Relaxed structures from a DFT study of the aqueous cleavage of the Zn-O bond of Zn(OH)(H2O)2-OIn(OH)2(H2O) (a cluster model of an oxide of In, Ga, Zn or Sn, such as IGZO or ITO) by oxalic acid; 3 further explicit waters

They can include metastable forms and fragments. Learned potentials proposed many of the starting structures.

The reactants' complex (2 C, 17 H, 1 In, 14 O and 1 Zn atoms, singlet), relaxed in B3LYP-D4 in a continuum of water:
35
pbc="F F F"
O -0.096 3.653 1.713
In 0.386 1.992 0.626
O 0.094 3.272 -1.245
O 2.243 1.379 -0.132
O -0.924 0.535 -0.189
Zn -0.03 -1.029 -1.008
O -1.502 -2.2 -1.658
O 1.008 -2.195 0.266
O 1.394 -0.147 -2.11
O -4.099 -2.777 2.208
C -3.205 -2.514 1.376
O -3.319 -2.601 0.113
C -1.84 -2.041 1.91
O -1.734 -0.814 2.193
O -0.921 -2.899 1.99
O 2.782 -0.628 1.48
O 0.031 1.75 -3.503
O 0.524 0.621 2.455
H -0.121 3.418 2.653
H 0.031 2.752 -2.088
H -2.203 -2.366 -0.925
H 2.825 2.129 -0.33
H -1.217 -3.073 -1.971
H 1.738 -1.694 0.726
H 0.398 -2.512 0.985
H -1.483 0.197 0.538
H 1.865 0.45 -1.446
H -0.253 -0.009 2.44
H 0.963 0.484 -2.74
H 2.796 0.158 0.86
H 3.696 -0.823 1.733
H -0.863 1.466 -3.754
H 1.332 0.068 2.349
H -0.697 3.834 -1.214
H 0.402 2.163 -4.3

The products' complex (2 C, 17 H, 1 In, 14 O and 1 Zn atoms, singlet), relaxed in B3LYP-D4 in a continuum of water:
35
pbc="F F F"
O 0.063 -2.611 0.67
In 1.646 -1.282 0.829
O 0.827 0.386 1.952
O 3.248 -2.013 1.855
O 1.896 -0.269 -0.968
Zn -1.996 0.083 -0.676
O -2.057 -1.132 0.989
O -3.25 -1.359 -1.623
O -0.51 -0.361 -2.003
O -1.111 3.656 1.052
C -1.509 2.668 0.43
O -0.91 1.537 0.352
C -2.87 2.738 -0.356
O -3.242 1.645 -0.912
O -3.488 3.806 -0.389
O -1.093 -3.057 -1.739
O 2.793 2.124 2.208
O 2.774 2.241 -0.497
H 0.177 -3.368 1.266
H 0.161 0.887 1.39
H -1.933 -0.616 1.801
H 3.985 -1.386 1.778
H -1.27 -1.766 0.95
H -2.667 -2.145 -1.754
H -3.548 -1.102 -2.51
H 2.505 -0.744 -1.555
H 0.424 -0.259 -1.635
H 3.633 2.34 -0.933
H -0.585 -1.318 -2.211
H -0.628 -3.028 -0.861
H -0.875 -3.908 -2.145
H 2.517 2.977 2.576
H 2.477 1.315 -0.71
H 1.554 1.054 2.151
H 2.863 2.268 1.227

An intermediate (2 C, 17 H, 1 In, 14 O and 1 Zn atoms, singlet), relaxed in B3LYP-D4 in a continuum of water:
35
pbc="F F F"
O -2.311 -1.329 1.793
In -2.055 -0.339 -0.244
O -0.893 -1.963 -0.888
O -4.087 -0.083 -0.244
O -0.595 0.946 0.579
Zn 1.06 0.157 1.363
O 1.352 -1.665 0.401
O 2.425 1.189 0.138
O -1.844 0.684 -2.286
O -0.043 -0.975 5.158
C 0.45 -0.582 4.096
O -0.015 -0.796 2.924
C 1.773 0.266 4.119
O 2.176 0.684 2.979
O 2.332 0.477 5.201
O -0.179 2.706 -1.626
O 1.8 1.013 -2.467
O 0.115 -1.013 -3.139
H -1.362 1.539 -2.146
H -1.345 -2.813 -0.779
H 1.478 -2.388 1.035
H -4.346 0.38 -1.054
H 0.496 -1.882 -0.097
H 2.255 1.08 -0.836
H 3.344 0.918 0.283
H 0.621 2.292 -2.026
H -1.212 0.133 -2.811
H 0.171 -1.605 -3.904
H -1.498 -1.178 2.359
H 2.5 1.143 -3.124
H -0.163 3.644 -1.87
H 1.275 0.228 -2.765
H -0.404 1.668 -0.051
H -3.064 -0.979 2.295
H -0.208 -1.556 -2.365

An intermediate (2 C, 17 H, 1 In, 14 O and 1 Zn atoms, singlet), relaxed in B3LYP-D4 in a continuum of water:
35
pbc="F F F"
O -1.169 3.045 2.28
In -0.279 1.842 0.886
O -0.89 3.25 -0.833
O 1.638 1.806 0.043
O -1.222 0.254 -0.131
Zn -0.218 -1.333 -0.806
O -0.49 -2.108 -2.72
O 1.15 0.006 -1.773
O 1.22 -2.072 0.469
O -0.578 -1.957 2.436
C -1.796 -2.066 2.075
O -2.759 -1.447 2.564
C -2.084 -3.052 0.916
O -1.544 -2.8 -0.215
O -2.829 -4.021 1.143
O 2.873 -0.097 1.366
O -0.504 1.837 -3.069
O 0.462 0.503 2.563
H -1.612 3.779 1.828
H -0.777 2.776 -1.707
H -0.785 -3.033 -2.749
H 1.918 2.675 -0.281
H 0.257 -2.042 -3.338
H 1.47 0.715 -1.126
H 1.937 -0.403 -2.166
H -2.081 0.035 0.257
H 0.67 -2.189 1.291
H -0.011 -0.376 2.599
H 1.915 -1.415 0.722
H 3.814 -0.046 1.587
H 2.642 0.711 0.831
H 0.117 1.142 -2.753
H 1.398 0.263 2.369
H -1.825 3.511 -0.789
H -0.027 2.308 -3.768

An intermediate (2 C, 17 H, 1 In, 14 O and 1 Zn atoms, singlet), relaxed in B3LYP-D4 in a continuum of water:
35
pbc="F F F"
O -2.034 1.914 -1.624
In -2.509 0.11 -0.753
O -4.236 -0.251 0.259
O -1.752 -1.541 -1.757
O -0.807 0.158 0.641
Zn 1.282 0.235 -0.404
O 1.608 -1.704 0.381
O 0.567 2.059 -1.235
O 0.711 -0.719 -2.186
O 5.164 1.463 -0.182
C 3.964 1.17 -0.073
O 3.261 0.562 -0.945
C 3.209 1.575 1.248
O 1.986 1.203 1.312
O 3.814 2.209 2.12
O -0.567 -3.237 -0.091
O -0.36 2.239 2.163
O -1.102 -1.911 2.211
H -0.229 -1.07 -2.142
H -4.683 0.59 0.445
H 0.863 -2.336 0.197
H -2.324 -1.853 -2.475
H 1.704 -1.691 1.346
H -0.423 2.058 -1.422
H 0.723 2.804 -0.636
H -0.886 -0.613 1.293
H 0.727 -0.106 -2.937
H -2.023 -1.966 2.509
H -2.304 1.933 -2.556
H -0.545 -4.155 -0.398
H -1.074 -2.709 -0.772
H 0.601 2.066 2.012
H -0.536 3.099 1.75
H -0.775 0.994 1.207
H -1.016 -2.582 1.493
